Relaxed structures: Fm-3m SrCl2(110) on Fm-3m Mg2Sn(110)

1 cell of SrCl2(110) on 1 of Mg2Sn(110), with [1-10] along [1-10]; the film is strained by −3.2% and −3.2% in the plane and +3.4% along its normal. The learned potential PET-MAD placed the film on the substrate, for up to three pairs of terminations. DFT then relaxed up to 6 Å on each side of the interface, with the rest of the substrate held and the rest of the film rigid, and the same atoms of each slab alone.

The interface (16 Cl, 20 Mg, 10 Sn and 8 Sr atoms), relaxed in r2SCAN+rVV10:
54
Lattice="4.7641 0 0 0 6.7374 0 0 0 56" pbc="T T F"
Sn 2.385 3.37 6.712
Mg 0.003 1.825 6.996
Mg 0.003 4.908 6.998
Sn 4.763 0 9.207
Mg 2.383 1.732 9.18
Mg 2.385 5.004 9.177
Mg 0 1.684 11.603
Sn 2.382 3.369 11.603
Mg 0 5.053 11.603
Sn 0 0 13.985
Mg 2.382 1.684 13.985
Mg 2.382 5.053 13.985
Mg 0 1.684 16.367
Sn 2.382 3.369 16.367
Mg 0 5.053 16.367
Sn 0 0 18.749
Mg 2.382 1.684 18.749
Mg 2.382 5.053 18.749
Mg 0 1.684 21.131
Sn 2.382 3.369 21.131
Mg 0 5.053 21.131
Sn 0 0 23.513
Mg 2.382 1.684 23.513
Mg 2.382 5.053 23.513
Mg 4.763 1.667 25.903
Sn 2.381 3.386 25.923
Mg 4.763 5.082 25.923
Mg 2.38 1.539 28.105
Mg 2.38 5.073 28.314
Sn 4.762 6.703 28.322
Cl 2.38 3.174 30.215
Sr 4.761 1.516 31.259
Cl 2.379 6.65 31.621
Cl 4.76 3.493 33.634
Sr 2.378 5.239 34.039
Cl 4.76 0.199 34.099
Cl 2.377 0.146 36.507
Sr 4.758 1.865 36.507
Cl 2.376 3.583 36.507
Cl 4.758 0.214 39.05
Cl 4.759 3.515 39.051
Sr 2.376 5.233 39.051
Cl 2.377 0.146 41.595
Sr 4.758 1.865 41.595
Cl 2.376 3.583 41.594
Cl 4.758 0.214 44.138
Cl 4.759 3.515 44.139
Sr 2.376 5.233 44.139
Cl 2.375 0.167 46.639
Cl 2.375 3.565 46.64
Sr 4.757 1.867 46.791
Sr 2.374 5.234 48.981
Cl 4.757 0.177 49.302
Cl 4.757 3.551 49.305

The strained slab of Fm-3m SrCl2(110) alone (16 Cl and 8 Sr atoms), relaxed in r2SCAN+rVV10:
24
Lattice="4.7641 0 0 0 6.7374 0 0 0 32" pbc="T T F"
Cl 2.37 0.214 7.016
Cl 2.371 3.577 7.027
Sr 4.751 1.893 7.344
Sr 2.373 5.263 9.535
Cl 4.755 0.224 9.688
Cl 4.754 3.561 9.69
Cl 2.373 0.176 12.187
Sr 4.755 1.895 12.187
Cl 2.373 3.613 12.186
Cl 4.755 0.244 14.73
Cl 4.755 3.545 14.731
Sr 2.373 5.263 14.731
Cl 2.373 0.176 17.275
Sr 4.755 1.895 17.275
Cl 2.373 3.613 17.274
Cl 4.755 0.244 19.818
Cl 4.755 3.545 19.819
Sr 2.373 5.263 19.819
Cl 2.371 0.197 22.319
Cl 2.371 3.595 22.32
Sr 4.753 1.897 22.471
Sr 2.37 5.264 24.661
Cl 4.753 0.207 24.982
Cl 4.753 3.582 24.985
